Relaxed structures: R-3m PtCoO2(0001) on P63/mcm Hf5Al3N(0001)

9 cells of PtCoO2(0001) on 1 of Hf5Al3N(0001), with [11-20] along [11-20]; the film is strained by −4.9% and −4.9% in the plane and +2.1% along its normal. The learned potential PET-MAD placed the film on the substrate, for up to three pairs of terminations. DFT then relaxed up to 6 Å on each side of the interface, with the rest of the substrate held and the rest of the film rigid, and the same atoms of each slab alone.

The interface (15 Al, 18 Co, 25 Hf, 5 N, 36 O and 18 Pt atoms), relaxed in r2SCAN+rVV10:
117
Lattice="8.0311 0 0 -4.0155 6.9551 0 0 0 38.4" pbc="T T F"
Hf 4.02 2.319 6.822
Hf -0.008 4.636 6.822
N 4.013 6.953 7.237
Al -1.649 2.857 8.234
Al 2.364 4.09 8.219
Al -0.712 6.954 8.227
Hf 0.888 1.531 8.264
Hf -3.126 5.415 8.26
Hf 2.243 6.953 8.258
Hf 4.014 2.318 9.594
Hf 0.005 4.636 9.594
N 4.015 6.952 9.788
Al 1.622 2.808 11.03
Al -2.392 4.143 11.028
Al 0.771 6.954 11.03
Hf 1.822 0 11.077
Hf -0.909 1.574 11.078
Hf 3.108 5.379 11.077
N 0 0 12.459
Hf 4.016 2.318 12.459
Hf 0 4.637 12.459
Al 3.242 0 13.866
Hf 6.222 0 13.866
Hf 0.904 1.567 13.866
Al -1.621 2.807 13.866
Al 2.395 4.148 13.866
Hf -3.111 5.388 13.866
Hf 4.01 2.321 15.315
Hf 0.008 4.631 15.299
N -4.014 6.953 15.258
Hf 1.844 0.007 16.581
Hf 7.108 1.58 16.582
Hf 3.103 5.342 16.576
Al 1.65 2.861 16.705
Al -2.352 4.084 16.699
Al 0.709 6.945 16.694
N 4.02 6.939 17.997
Hf 4.01 2.314 18.419
Hf 0.019 4.622 18.408
Hf 0.905 1.629 19.125
Hf -3.043 5.337 19.125
Hf 2.152 6.905 19.125
Al 6.469 2.693 19.331
Al -0.886 6.941 19.34
Al 2.467 4.24 19.366
Pt 1.275 5.417 21.246
Pt 4.099 0.826 21.299
Pt 2.629 2.977 21.332
Pt 0 3.131 21.254
Pt 5.253 3.167 21.289
Pt -1.338 5.378 21.256
Pt 1.37 0.633 21.394
Pt 6.763 0.894 21.387
Pt 3.845 5.414 21.389
O 4.014 0.766 23.516
O -0.009 3.084 23.506
O 2.656 3.074 23.525
O 5.336 3.092 23.519
O -1.354 5.398 23.505
O 1.323 5.406 23.502
O 1.321 0.76 23.564
O 6.684 0.766 23.561
O 3.999 5.404 23.559
Co 1.321 2.311 24.545
Co 4.003 2.31 24.537
Co 6.679 2.317 24.539
Co -0.013 4.629 24.525
Co 2.657 4.626 24.54
Co 5.343 4.629 24.542
Co -1.346 6.943 24.538
Co 1.325 6.944 24.54
Co 4.001 6.946 24.568
O -0.018 1.545 25.583
O 2.665 1.535 25.576
O 5.343 1.538 25.576
O -1.346 3.861 25.572
O 1.318 3.857 25.573
O 4 3.856 25.576
O -2.679 6.173 25.582
O -0.01 6.168 25.571
O 2.657 6.166 25.582
Pt -0.009 1.537 27.588
Pt 2.667 1.537 27.588
Pt 5.345 1.537 27.588
Pt -1.348 3.855 27.588
Pt 1.329 3.855 27.588
Pt 4.006 3.855 27.588
Pt -2.687 6.174 27.588
Pt -0.009 6.174 27.588
Pt 2.668 6.174 27.588
O -0.005 1.539 29.562
O 2.672 1.539 29.562
O 5.349 1.539 29.562
O -1.343 3.858 29.562
O 1.334 3.858 29.562
O 4.011 3.858 29.562
O -2.682 6.176 29.562
O -0.005 6.176 29.562
O 2.672 6.176 29.562
Co 1.333 0.766 30.634
Co 4.011 0.766 30.634
Co 6.688 0.766 30.634
Co -0.005 3.085 30.634
Co 2.672 3.085 30.634
Co 5.349 3.085 30.634
Co -1.344 5.403 30.634
Co 1.333 5.403 30.634
Co 4.011 5.403 30.634
O 1.333 2.313 31.572
O 4.01 2.313 31.572
O 6.687 2.313 31.572
O -0.005 4.631 31.572
O 2.672 4.631 31.572
O 5.349 4.631 31.572
O -1.344 6.95 31.572
O 1.333 6.95 31.572
O 4.01 6.95 31.572

The strained slab of R-3m PtCoO2(0001) alone (18 Co, 36 O and 18 Pt atoms), relaxed in r2SCAN+rVV10:
72
Lattice="8.0311 0 0 -4.0155 6.9551 0 0 0 24" pbc="T T F"
Pt 1.32 0.755 6.943
Pt 3.997 0.755 6.943
Pt 6.674 0.755 6.943
Pt -0.019 3.074 6.943
Pt 2.658 3.074 6.943
Pt 5.335 3.074 6.943
Pt -1.357 5.392 6.943
Pt 1.32 5.392 6.943
Pt 3.997 5.392 6.943
O 1.335 0.744 9.08
O 4.012 0.744 9.08
O 6.689 0.744 9.08
O -0.004 3.062 9.08
O 2.673 3.062 9.08
O 5.35 3.062 9.08
O -1.343 5.381 9.08
O 1.335 5.381 9.08
O 4.012 5.381 9.08
Co 1.334 2.29 10.097
Co 4.011 2.29 10.097
Co 6.688 2.29 10.097
Co -0.004 4.608 10.097
Co 2.673 4.608 10.097
Co 5.35 4.608 10.097
Co -1.343 6.926 10.097
Co 1.334 6.926 10.097
Co 4.011 6.926 10.097
O -0.005 1.517 11.137
O 2.672 1.517 11.137
O 5.349 1.517 11.137
O -1.343 3.835 11.137
O 1.334 3.835 11.137
O 4.011 3.835 11.137
O -2.682 6.154 11.137
O -0.005 6.154 11.137
O 2.672 6.154 11.137
Pt -0.003 1.516 13.152
Pt 2.674 1.516 13.152
Pt 5.351 1.516 13.152
Pt -1.341 3.835 13.152
Pt 1.336 3.835 13.152
Pt 4.013 3.835 13.152
Pt -2.68 6.153 13.152
Pt -0.003 6.153 13.152
Pt 2.674 6.153 13.152
O 0.002 1.519 15.127
O 2.679 1.519 15.127
O 5.356 1.519 15.127
O -1.337 3.837 15.127
O 1.34 3.837 15.127
O 4.017 3.837 15.127
O -2.675 6.156 15.127
O 0.002 6.156 15.127
O 2.679 6.156 15.127
Co 1.34 0.746 16.198
Co 4.017 0.746 16.198
Co 6.694 0.746 16.198
Co 0.002 3.064 16.198
Co 2.679 3.064 16.198
Co 5.356 3.064 16.198
Co -1.337 5.383 16.198
Co 1.34 5.383 16.198
Co 4.017 5.383 16.198
O 1.34 2.293 17.136
O 4.017 2.293 17.136
O 6.694 2.293 17.136
O 0.001 4.611 17.136
O 2.678 4.611 17.136
O 5.355 4.611 17.136
O -1.337 6.929 17.136
O 1.34 6.929 17.136
O 4.017 6.929 17.136

The interface (15 Al, 18 Co, 25 Hf, 5 N, 36 O and 18 Pt atoms), relaxed in r2SCAN+rVV10:
117
Lattice="8.0311 0 0 -4.0155 6.9551 0 0 0 38.4" pbc="T T F"
Al 3.211 0.001 6.737
Al -1.602 2.779 6.75
Al 2.414 4.176 6.755
Hf 6.202 0.002 7.032
Hf 0.917 1.587 7.033
Hf -3.098 5.372 7.034
Hf 4.018 2.315 7.994
Hf 0 4.641 7.995
N -4.015 6.954 8.25
Al 4.757 0.002 9.546
Al 1.638 2.838 9.54
Al -2.377 4.117 9.542
Hf 1.824 0.001 9.676
Hf -0.909 1.579 9.68
Hf 3.105 5.377 9.678
N 0 0.001 11.05
Hf 4.016 2.321 11
Hf 0 4.636 10.999
Al 3.242 0 12.443
Hf 6.222 0 12.443
Hf 0.904 1.567 12.443
Al -1.621 2.807 12.443
Al 2.395 4.148 12.443
Hf -3.111 5.388 12.443
N 0 0 13.85
Hf 4.016 2.318 13.85
Hf 0 4.637 13.85
Al 4.809 0 15.228
Hf -0.895 1.561 15.249
Hf 1.812 0.002 15.276
Al 1.614 2.822 15.266
Al 5.632 4.115 15.328
Hf 3.123 5.393 15.274
N -4.004 6.941 16.61
Hf 3.949 2.218 16.717
Hf 0.023 4.722 16.715
Al 6.377 2.842 17.858
Hf 0.903 1.619 18.044
Al 2.375 4.112 17.973
Hf 6.234 -0.001 18.142
Hf 4.937 5.337 18.113
Al -0.719 6.948 18.171
N -3.91 6.954 19.126
Hf 4.019 2.327 19.695
Hf -0.049 4.603 19.682
Pt -1.237 2.254 20.216
Pt 2.836 4.675 20.313
Pt -1.287 6.943 20.602
Pt 1.506 2.386 20.656
Pt -2.54 4.556 20.842
Pt 1.359 6.906 20.773
Pt 0.091 0.111 21.11
Pt 4.944 2.253 22.029
Pt 0.883 4.604 22.009
O -0.078 0.661 23.491
O 2.587 0.711 23.594
O 5.228 0.76 23.628
O 1.214 3.083 23.607
O -2.757 5.33 23.604
O -1.449 3.033 23.662
O 3.947 3.025 23.654
O -0.073 5.346 23.661
O 2.576 5.347 23.652
Co -0.096 2.245 24.588
Co 2.574 2.248 24.611
Co -1.442 4.574 24.641
Co 3.933 4.595 24.626
Co -2.764 6.889 24.574
Co -0.109 6.922 24.627
Co 2.6 6.903 24.593
Co 5.27 2.268 24.727
Co 1.259 4.588 24.718
O 1.243 1.48 25.645
O 3.896 1.488 25.684
O 6.628 1.476 25.674
O -0.097 3.776 25.682
O 2.603 3.793 25.682
O 5.266 3.825 25.694
O -1.433 6.133 25.667
O 3.921 6.133 25.653
O 1.256 6.157 25.682
Pt 1.253 1.489 27.682
Pt 3.93 1.489 27.682
Pt 6.607 1.489 27.682
Pt -0.085 3.807 27.682
Pt 2.592 3.807 27.682
Pt 5.269 3.807 27.682
Pt -1.424 6.125 27.682
Pt 1.253 6.125 27.682
Pt 3.93 6.125 27.682
O 1.258 1.491 29.656
O 3.935 1.491 29.656
O 6.612 1.491 29.656
O -0.081 3.81 29.656
O 2.596 3.81 29.656
O 5.273 3.81 29.656
O -1.419 6.128 29.656
O 1.258 6.128 29.656
O 3.935 6.128 29.656
Co -0.081 0.718 30.727
Co 2.596 0.718 30.727
Co 5.273 0.718 30.727
Co -1.419 3.037 30.727
Co 1.258 3.037 30.727
Co 3.935 3.037 30.727
Co -2.758 5.355 30.727
Co -0.081 5.355 30.727
Co 2.596 5.355 30.727
O -0.081 2.265 31.665
O 2.596 2.265 31.665
O 5.273 2.265 31.665
O -1.42 4.583 31.665
O 1.257 4.583 31.665
O 3.934 4.583 31.665
O -2.758 6.902 31.665
O -0.081 6.902 31.665
O 2.596 6.902 31.665
